Relaxed structures from a DFT study of Bi on Au's site at the coherent twin boundary on (111) in Au (Fm-3m)

They can include metastable forms, forms that only their symmetry keeps from distorting, and reference structures, such as a clean host or a free molecule. Many lattices were held, and may come from another functional. Learned potentials proposed many of the starting structures, and made any amorphous part.

A periodic cell with the fault and a point defect at one site (167 Au and 1 Bi atoms), relaxed in r2SCAN:
168
Lattice="8.7537 -5.054 0 0 10.108 0 0 0 33.4169" pbc="T T T"
Au 5.813 -3.356 2.299
Au 7.292 -0.854 2.333
Au 1.462 -0.844 2.302
Au 4.368 -0.834 2.333
Au 0 1.688 2.302
Au 2.941 1.698 2.299
Au 5.847 1.688 2.333
Au 1.461 4.2 2.333
Au 4.386 4.22 2.333
Au 7.292 4.21 2.302
Au 0 6.712 2.299
Au 2.907 6.742 2.333
Au 7.258 -4.191 4.65
Au 1.495 0.863 4.65
Au 0 8.381 4.65
Au 2.891 -1.669 4.732
Au 5.808 -1.677 4.709
Au 7.302 0.814 4.709
Au 4.398 0.863 4.709
Au 0 3.338 4.732
Au 2.946 3.377 4.709
Au 5.863 3.385 4.732
Au 1.452 5.868 4.709
Au 4.356 5.917 4.709
Au 4.352 -2.513 7.132
Au 7.235 -2.475 7.132
Bi 0 0 7.132
Au 2.993 0.025 7.132
Au 5.836 0 7.132
Au 7.279 2.449 7.132
Au 4.402 2.541 7.132
Au 1.519 2.579 7.132
Au 0 5.025 7.132
Au 2.918 5.054 7.132
Au 5.761 5.079 7.132
Au 1.475 7.503 7.132
Au 2.891 -1.669 9.532
Au 0 3.338 9.532
Au 5.863 3.385 9.532
Au 7.258 -4.191 9.614
Au 5.808 -1.677 9.555
Au 7.302 0.814 9.555
Au 1.495 0.863 9.614
Au 4.398 0.863 9.555
Au 2.946 3.377 9.555
Au 1.452 5.868 9.555
Au 4.356 5.917 9.555
Au 0 8.381 9.614
Au 7.292 -0.854 11.931
Au 4.368 -0.834 11.931
Au 5.847 1.688 11.931
Au 1.461 4.2 11.931
Au 4.386 4.22 11.931
Au 2.907 6.742 11.931
Au 5.813 -3.356 11.964
Au 1.462 -0.844 11.962
Au 0 1.688 11.962
Au 2.941 1.698 11.964
Au 7.292 4.21 11.962
Au 0 6.712 11.964
Au 4.368 -2.522 14.323
Au 7.292 -2.526 14.327
Au 0 0 14.333
Au 2.92 0.002 14.327
Au 5.836 0 14.312
Au 1.462 2.528 14.327
Au 4.386 2.532 14.323
Au 7.296 2.524 14.327
Au 0 5.043 14.323
Au 2.918 5.054 14.312
Au 5.833 5.056 14.327
Au 1.458 7.578 14.327
Au 7.294 -4.211 16.705
Au 2.917 -1.684 16.701
Au 5.835 -1.683 16.696
Au 1.46 0.843 16.705
Au 4.378 0.843 16.696
Au 7.294 0.841 16.696
Au 0 3.368 16.701
Au 2.919 3.371 16.696
Au 5.837 3.37 16.701
Au 1.459 5.895 16.696
Au 4.375 5.897 16.696
Au 0 8.422 16.705
Au 5.833 -3.368 19.076
Au 1.459 -0.843 19.079
Au 4.377 -0.841 19.076
Au 7.294 -0.843 19.076
Au 0 1.685 19.079
Au 2.92 1.686 19.076
Au 5.837 1.684 19.076
Au 1.46 4.211 19.076
Au 4.377 4.213 19.076
Au 7.294 4.211 19.079
Au 0 6.736 19.076
Au 2.917 6.738 19.076
Au 4.376 -2.527 21.454
Au 7.294 -2.527 21.452
Au 0 0 21.454
Au 2.918 0.001 21.452
Au 5.836 0 21.452
Au 1.459 2.527 21.452
Au 4.378 2.527 21.454
Au 7.295 2.527 21.452
Au 0 5.053 21.454
Au 2.918 5.054 21.452
Au 5.836 5.055 21.452
Au 1.458 7.581 21.452
Au 7.294 -4.211 23.84
Au 2.914 -1.683 23.84
Au 5.836 -1.684 23.84
Au 1.46 0.843 23.84
Au 4.378 0.842 23.84
Au 7.294 0.842 23.84
Au 0 3.365 23.84
Au 2.918 3.37 23.84
Au 5.839 3.371 23.84
Au 1.46 5.896 23.84
Au 4.376 5.896 23.84
Au 0 8.422 23.84
Au 4.376 -2.527 26.226
Au 7.294 -2.527 26.228
Au 0 0 26.226
Au 2.918 0.001 26.228
Au 5.836 0 26.229
Au 1.459 2.527 26.228
Au 4.378 2.527 26.226
Au 7.295 2.527 26.228
Au 0 5.053 26.226
Au 2.918 5.054 26.229
Au 5.836 5.055 26.228
Au 1.458 7.581 26.228
Au 5.833 -3.368 28.605
Au 1.459 -0.843 28.602
Au 4.377 -0.841 28.605
Au 7.294 -0.843 28.605
Au 0 1.685 28.602
Au 2.92 1.686 28.605
Au 5.837 1.684 28.605
Au 1.46 4.211 28.605
Au 4.377 4.213 28.605
Au 7.294 4.211 28.602
Au 0 6.736 28.605
Au 2.917 6.738 28.605
Au 7.294 -4.211 30.976
Au 2.917 -1.684 30.98
Au 5.835 -1.683 30.984
Au 1.46 0.843 30.976
Au 4.378 0.843 30.984
Au 7.294 0.841 30.984
Au 0 3.368 30.98
Au 2.919 3.371 30.984
Au 5.837 3.37 30.98
Au 1.459 5.895 30.984
Au 4.375 5.897 30.984
Au 0 8.422 30.976
Au 0 0 33.347
Au 4.368 -2.522 33.358
Au 7.292 -2.526 33.354
Au 2.92 0.002 33.354
Au 5.836 0 33.369
Au 1.462 2.528 33.354
Au 4.386 2.532 33.358
Au 7.296 2.524 33.354
Au 0 5.043 33.358
Au 2.918 5.054 33.369
Au 5.833 5.056 33.354
Au 1.458 7.578 33.354

A periodic cell with the fault and a point defect at one site (167 Au and 1 Bi atoms), relaxed in r2SCAN:
168
Lattice="8.7537 -5.054 0 0 10.108 0 0 0 33.4169" pbc="T T T"
Au 5.819 -3.356 2.327
Au 8.717 -3.348 2.27
Au 4.362 -0.834 2.339
Au 7.275 -0.835 2.327
Au 2.955 1.706 2.27
Au 5.852 1.698 2.327
Au 1.459 4.194 2.339
Au 4.397 4.219 2.327
Au 7.31 4.22 2.339
Au 0.003 6.718 2.327
Au 2.914 6.718 2.327
Au 1.459 9.223 2.27
Au 5.834 -1.684 4.736
Au 8.718 -1.626 4.738
Bi 1.459 0.842 4.748
Au 4.445 0.844 4.738
Au 7.295 0.842 4.737
Au 8.721 3.309 4.738
Au 2.954 3.428 4.738
Au 5.837 3.37 4.736
Au 1.459 5.894 4.736
Au 4.377 5.896 4.737
Au 7.226 5.898 4.738
Au 2.951 8.363 4.738
Au 7.307 -2.534 7.149
Au 4.365 2.52 7.149
Au 1.459 7.595 7.149
Au 4.395 -2.535 7.158
Au 2.957 -0.023 7.22
Au 5.852 -0.012 7.158
Au 7.277 2.519 7.158
Au 1.459 2.572 7.22
Au 5.819 5.042 7.158
Au 8.714 5.031 7.22
Au 0.002 5.074 7.158
Au 2.916 5.074 7.158
Au 7.283 -4.205 9.569
Au 5.833 -1.683 9.55
Au 8.742 -1.678 9.569
Au 1.459 0.842 9.565
Au 4.389 0.849 9.569
Au 7.295 0.842 9.555
Au 2.93 3.376 9.569
Au 5.839 3.371 9.55
Au 1.459 5.892 9.55
Au 4.377 5.896 9.555
Au 0 8.409 9.569
Au 2.918 8.409 9.569
Au 5.832 -3.365 11.937
Au 1.459 -0.842 11.937
Au 4.376 -0.842 11.936
Au 7.29 -0.841 11.937
Au 0 1.685 11.937
Au 2.918 1.685 11.937
Au 5.84 1.688 11.937
Au 1.459 4.211 11.936
Au 4.382 4.213 11.937
Au 7.296 4.212 11.936
Au 0.001 6.734 11.937
Au 2.916 6.734 11.937
Au 4.375 -2.527 14.312
Au 7.296 -2.528 14.312
Au 0 0 14.314
Au 2.918 0 14.314
Au 5.835 0.001 14.312
Au 1.459 2.527 14.314
Au 4.376 2.526 14.312
Au 7.296 2.527 14.312
Au -0.001 5.053 14.312
Au 2.918 5.053 14.312
Au 5.837 5.055 14.312
Au 1.459 7.582 14.312
Au 7.295 -4.212 16.691
Au 2.918 -1.685 16.691
Au 5.836 -1.685 16.688
Au 1.459 0.842 16.691
Au 4.377 0.842 16.691
Au 7.295 0.842 16.69
Au 0 3.37 16.691
Au 2.918 3.37 16.691
Au 5.835 3.369 16.688
Au 1.459 5.897 16.688
Au 4.377 5.896 16.69
Au 0 8.423 16.691
Au 5.836 -3.369 19.067
Au 1.459 -0.842 19.069
Au 4.377 -0.842 19.068
Au 7.294 -0.843 19.067
Au 0.001 1.684 19.069
Au 2.917 1.684 19.069
Au 5.836 1.685 19.067
Au 1.459 4.212 19.068
Au 4.377 4.211 19.067
Au 7.295 4.212 19.068
Au 0 6.739 19.067
Au 2.917 6.739 19.067
Au 7.294 -2.527 21.445
Au 2.919 -0.001 21.445
Au 5.836 0.002 21.445
Au 8.752 -0.001 21.445
Au 1.459 2.528 21.445
Au 4.377 2.527 21.445
Au 7.296 2.526 21.445
Au 2.919 5.053 21.445
Au 5.836 5.056 21.445
Au 8.753 5.053 21.445
Au 1.459 7.58 21.445
Au 4.376 7.58 21.445
Au 7.296 -4.211 23.834
Au 2.917 -1.684 23.834
Au 5.836 -1.685 23.834
Au 1.459 0.842 23.832
Au 4.376 0.843 23.834
Au 7.295 0.842 23.835
Au 0 3.368 23.834
Au 2.918 3.368 23.834
Au 5.836 3.369 23.834
Au 1.459 5.896 23.834
Au 4.377 5.896 23.835
Au 0.001 8.424 23.834
Au 7.293 -2.526 26.223
Au 0 0 26.221
Au 2.918 0 26.221
Au 5.836 0.001 26.223
Au 8.753 -0.001 26.223
Au 1.459 2.527 26.221
Au 4.378 2.528 26.223
Au 7.296 2.526 26.223
Au 2.919 5.053 26.223
Au 5.836 5.055 26.223
Au 1.459 7.579 26.223
Au 4.376 7.58 26.223
Au 5.835 -3.369 28.602
Au 1.459 -0.843 28.596
Au 4.375 -0.841 28.598
Au 7.294 -0.842 28.602
Au -0.001 1.685 28.596
Au 2.919 1.685 28.596
Au 5.837 1.685 28.602
Au 1.459 4.21 28.598
Au 4.378 4.212 28.602
Au 7.296 4.212 28.598
Au 0 6.738 28.602
Au 2.918 6.738 28.602
Au 7.293 -4.21 30.974
Au 5.827 -1.68 30.976
Au 8.751 -1.684 30.974
Au 1.459 0.842 30.969
Au 4.379 0.844 30.974
Au 7.295 0.842 30.983
Au 2.921 3.37 30.974
Au 5.844 3.374 30.976
Au 1.459 5.887 30.976
Au 4.377 5.896 30.983
Au 0 8.42 30.974
Au 2.917 8.42 30.974
Au 7.275 -2.515 33.336
Au 2.92 -0.001 33.339
Au 1.459 2.53 33.339
Au 4.397 2.539 33.336
Au 8.751 5.053 33.339
Au 1.459 7.558 33.336
Au 5.83 0.006 33.364
Au 8.751 -0.008 33.364
Au 7.303 2.529 33.364
Au 2.921 5.046 33.364
Au 5.842 5.06 33.364
Au 4.368 7.583 33.364

A periodic cell with the fault and a point defect at one site (167 Au and 1 Bi atoms), relaxed in r2SCAN:
168
Lattice="8.7537 -5.054 0 0 10.108 0 0 0 33.4169" pbc="T T T"
Au 5.836 -3.369 2.354
Au 8.685 -3.369 2.353
Au 4.411 -0.902 2.353
Au 7.295 -0.842 2.354
Bi 2.918 1.685 2.354
Au 5.905 1.685 2.353
Au 7.295 4.212 2.354
Au 1.424 4.271 2.353
Au 4.411 4.271 2.353
Au 0 6.739 2.354
Au 2.918 6.739 2.354
Au 1.424 9.206 2.353
Au 2.918 -1.664 4.755
Au 5.859 -1.693 4.767
Au 1.42 0.82 4.829
Au 4.416 0.82 4.829
Au 7.313 0.826 4.767
Au 0.018 3.359 4.755
Au 2.918 3.415 4.829
Au 5.818 3.359 4.755
Au 8.73 3.361 4.767
Au 1.464 5.921 4.767
Au 4.372 5.921 4.767
Au 7.276 5.88 4.767
Au 4.381 -2.516 7.159
Au 7.302 -2.536 7.159
Au 2.918 -0.001 7.187
Au 5.86 -0.014 7.191
Au 1.458 2.527 7.187
Au 4.378 2.527 7.187
Au 7.287 2.518 7.159
Au 8.73 5.04 7.191
Au 0.012 5.052 7.159
Au 2.918 5.082 7.191
Au 5.824 5.052 7.159
Au 1.455 7.592 7.159
Au 5.837 -1.689 9.562
Au 8.749 -1.682 9.558
Au 1.457 0.841 9.564
Au 4.378 0.841 9.564
Au 7.299 0.843 9.562
Au 2.918 3.371 9.564
Au 5.841 3.372 9.558
Au 8.752 3.365 9.562
Au 1.456 5.9 9.562
Au 4.38 5.9 9.562
Au 7.29 5.897 9.562
Au 2.918 8.417 9.558
Au 5.836 -3.369 11.939
Au 1.459 -0.842 11.935
Au 4.377 -0.842 11.935
Au 7.295 -0.842 11.939
Au 0 1.685 11.935
Au 2.918 1.685 11.939
Au 5.836 1.685 11.935
Au 1.459 4.211 11.935
Au 4.377 4.211 11.935
Au 7.295 4.212 11.939
Au 0 6.739 11.939
Au 2.918 6.739 11.939
Au 4.377 -2.526 14.313
Au 7.295 -2.528 14.313
Au 0.001 0.001 14.313
Au 2.918 0 14.312
Au 5.834 0.001 14.313
Au 1.459 2.527 14.312
Au 4.377 2.527 14.312
Au 7.294 2.526 14.313
Au 0.001 5.054 14.313
Au 2.918 5.052 14.313
Au 5.835 5.054 14.313
Au 1.459 7.582 14.313
Au 7.295 -4.211 16.687
Au 2.918 -1.684 16.688
Au 5.836 -1.685 16.687
Au 1.459 0.843 16.687
Au 4.377 0.843 16.687
Au 7.295 0.843 16.687
Au 0.001 3.369 16.688
Au 2.918 3.369 16.687
Au 5.835 3.369 16.688
Au 1.459 5.896 16.687
Au 4.377 5.896 16.687
Au 0 8.423 16.687
Au 5.836 -3.369 19.062
Au 1.458 -0.843 19.062
Au 4.378 -0.843 19.062
Au 7.295 -0.843 19.062
Au -0.001 1.684 19.062
Au 2.918 1.685 19.062
Au 5.836 1.684 19.062
Au 1.459 4.212 19.062
Au 4.377 4.212 19.062
Au 7.294 4.211 19.062
Au 0 6.739 19.062
Au 2.918 6.739 19.062
Au 4.377 -2.527 21.437
Au 7.295 -2.528 21.437
Au 0 0 21.436
Au 2.918 0 21.435
Au 5.836 0 21.436
Au 1.459 2.527 21.435
Au 4.377 2.527 21.435
Au 7.295 2.526 21.437
Au 0 5.054 21.437
Au 2.918 5.054 21.436
Au 5.835 5.054 21.437
Au 1.458 7.581 21.437
Au 7.295 -4.211 23.824
Au 5.835 -1.685 23.824
Au 8.753 -1.684 23.822
Au 1.459 0.842 23.819
Au 4.377 0.842 23.819
Au 7.295 0.843 23.824
Au 2.918 3.37 23.819
Au 5.837 3.37 23.822
Au 1.458 5.896 23.824
Au 4.378 5.896 23.824
Au 0.001 8.423 23.824
Au 2.918 8.422 23.822
Au 7.293 -2.526 26.212
Au 0.003 0.001 26.207
Au 2.918 -0.001 26.204
Au 5.833 0.001 26.207
Au 8.752 0.001 26.212
Au 1.458 2.528 26.204
Au 4.378 2.528 26.204
Au 7.297 2.528 26.212
Au 2.918 5.051 26.207
Au 5.838 5.055 26.212
Au 1.459 7.579 26.212
Au 4.377 7.579 26.212
Au 5.836 -3.369 28.595
Au 8.751 -3.366 28.581
Au 4.376 -0.847 28.581
Au 7.283 -0.836 28.585
Au 2.918 1.685 28.572
Au 5.839 1.688 28.581
Au 1.454 4.213 28.581
Au 4.381 4.213 28.581
Au 7.306 4.218 28.585
Au 0 6.739 28.595
Au 2.918 6.725 28.585
Au 1.46 9.261 28.581
Au 8.73 -1.671 30.944
Au 1.457 0.841 30.943
Au 4.379 0.841 30.943
Au 2.918 3.372 30.943
Au 5.86 3.383 30.944
Au 2.918 8.396 30.944
Au 7.303 -4.203 30.977
Au 5.824 -1.682 30.977
Au 7.287 0.851 30.977
Au 1.455 5.885 30.977
Au 4.38 5.885 30.977
Au 0.011 8.426 30.977
Au 2.918 -0.044 33.291
Au 1.421 2.549 33.291
Au 4.415 2.549 33.291
Au 7.277 -2.511 33.357
Au 0.018 0.011 33.369
Au 5.817 0.011 33.369
Au 8.731 0.008 33.357
Au 7.313 2.543 33.357
Au 2.918 5.033 33.369
Au 5.859 5.062 33.357
Au 1.464 7.557 33.357
Au 4.372 7.557 33.357

A periodic cell with the fault and a point defect at one site (167 Au and 1 Bi atoms), relaxed in r2SCAN:
168
Lattice="8.7537 -5.054 0 0 10.108 0 0 0 33.4169" pbc="T T T"
Au 5.85 -3.378 2.368
Au 1.497 -0.864 2.441
Au 4.393 -0.856 2.38
Au 7.298 -0.821 2.38
Au 0 1.729 2.441
Au 2.903 1.676 2.368
Au 5.816 1.677 2.38
Au 1.456 4.233 2.38
Au 4.36 4.198 2.38
Au 7.257 4.19 2.441
Au 2.938 6.731 2.38
Au 0 6.755 2.368
Au 7.292 -4.21 4.785
Au 2.939 -1.697 4.788
Au 5.845 -1.687 4.759
Au 1.462 0.844 4.785
Au 4.371 0.836 4.759
Au 7.292 0.851 4.759
Au 0 3.394 4.788
Au 2.909 3.367 4.759
Au 5.815 3.357 4.788
Au 1.462 5.905 4.759
Au 4.383 5.89 4.759
Au 0 8.42 4.785
Au 4.384 -2.531 7.159
Au 7.295 -2.525 7.161
Au 0 0 7.167
Au 2.92 -0.001 7.161
Au 5.836 0 7.152
Au 1.459 2.529 7.161
Au 4.37 2.523 7.159
Au 7.293 2.526 7.161
Au 0 5.062 7.159
Au 2.918 5.054 7.152
Au 5.834 5.053 7.161
Au 1.461 7.58 7.161
Au 7.294 -4.211 9.548
Au 2.919 -1.685 9.545
Au 5.836 -1.683 9.546
Au 1.46 0.843 9.548
Au 4.378 0.841 9.546
Au 7.293 0.842 9.546
Au 0 3.37 9.545
Au 2.917 3.371 9.546
Au 5.835 3.369 9.545
Au 1.46 5.896 9.546
Au 4.376 5.895 9.546
Au 0 8.422 9.548
Au 5.835 -3.369 11.924
Au 1.459 -0.843 11.923
Au 4.376 -0.842 11.924
Au 7.295 -0.843 11.924
Au 0 1.685 11.923
Au 2.919 1.685 11.924
Au 5.837 1.685 11.924
Au 1.459 4.211 11.924
Au 4.377 4.212 11.924
Au 7.294 4.211 11.923
Au 0 6.738 11.924
Au 2.917 6.739 11.924
Au 4.377 -2.527 14.302
Au 7.295 -2.528 14.301
Au 0 0 14.3
Au 2.917 0 14.301
Au 5.836 0 14.3
Au 1.459 2.526 14.301
Au 4.377 2.527 14.302
Au 7.295 2.527 14.301
Au 0 5.054 14.302
Au 2.918 5.054 14.3
Au 5.837 5.054 14.301
Au 1.458 7.581 14.301
Au 7.295 -4.212 16.678
Au 2.917 -1.684 16.678
Au 5.837 -1.684 16.678
Au 1.459 0.842 16.678
Au 4.377 0.841 16.678
Au 7.293 0.843 16.678
Au 0 3.368 16.678
Au 2.916 3.37 16.678
Au 5.837 3.37 16.678
Au 1.46 5.897 16.678
Au 4.377 5.895 16.678
Au 0 8.423 16.678
Au 5.836 -3.37 19.055
Au 1.459 -0.842 19.056
Au 4.377 -0.842 19.056
Au 7.295 -0.842 19.056
Au 0 1.684 19.056
Au 2.918 1.684 19.055
Au 5.836 1.685 19.056
Au 1.459 4.212 19.056
Au 4.377 4.211 19.056
Au 7.295 4.212 19.056
Au 0 6.739 19.055
Au 2.918 6.739 19.056
Au 4.378 -2.527 21.434
Au 7.294 -2.526 21.431
Au 0 0 21.432
Au 2.919 0 21.431
Au 5.836 0 21.434
Au 1.46 2.528 21.431
Au 4.376 2.527 21.434
Au 7.294 2.526 21.431
Au 0 5.055 21.434
Au 2.918 5.054 21.434
Au 5.834 5.054 21.431
Au 1.46 7.58 21.431
Au 7.295 -4.212 23.817
Au 2.917 -1.684 23.819
Au 5.836 -1.684 23.823
Au 1.459 0.842 23.817
Au 4.377 0.842 23.823
Au 7.295 0.842 23.823
Au 0 3.368 23.819
Au 2.918 3.37 23.823
Au 5.837 3.37 23.819
Au 1.459 5.896 23.823
Au 4.377 5.896 23.823
Au 0 8.423 23.817
Au 4.368 -2.522 26.208
Au 7.292 -2.526 26.206
Au 0 0 26.201
Au 2.92 0.002 26.206
Au 5.836 0 26.215
Au 1.462 2.528 26.206
Au 4.385 2.532 26.208
Au 7.295 2.524 26.206
Au 0 5.044 26.208
Au 2.918 5.054 26.215
Au 5.833 5.056 26.206
Au 1.459 7.578 26.206
Au 5.815 -3.357 28.567
Au 7.292 -0.851 28.597
Au 1.462 -0.844 28.57
Au 4.371 -0.836 28.597
Au 0 1.688 28.57
Au 2.939 1.697 28.567
Au 5.844 1.686 28.597
Au 1.462 4.203 28.597
Au 4.383 4.218 28.597
Au 7.292 4.21 28.57
Au 0 6.714 28.567
Au 2.909 6.74 28.597
Au 7.257 -4.19 30.914
Au 1.497 0.864 30.914
Au 0 8.38 30.914
Au 2.903 -1.676 30.988
Au 5.816 -1.677 30.976
Au 7.298 0.822 30.976
Au 4.393 0.856 30.976
Au 0 3.352 30.988
Au 2.938 3.377 30.976
Au 5.851 3.378 30.988
Au 1.456 5.876 30.976
Au 4.361 5.91 30.976
Au 4.377 -2.527 33.386
Au 7.261 -2.468 33.386
Bi 0 0 33.387
Au 2.986 0 33.386
Au 5.836 0 33.386
Au 4.377 2.527 33.386
Au 7.261 2.468 33.386
Au 1.493 2.586 33.386
Au 0 5.054 33.386
Au 2.918 5.054 33.386
Au 5.767 5.054 33.386
Au 1.493 7.522 33.386
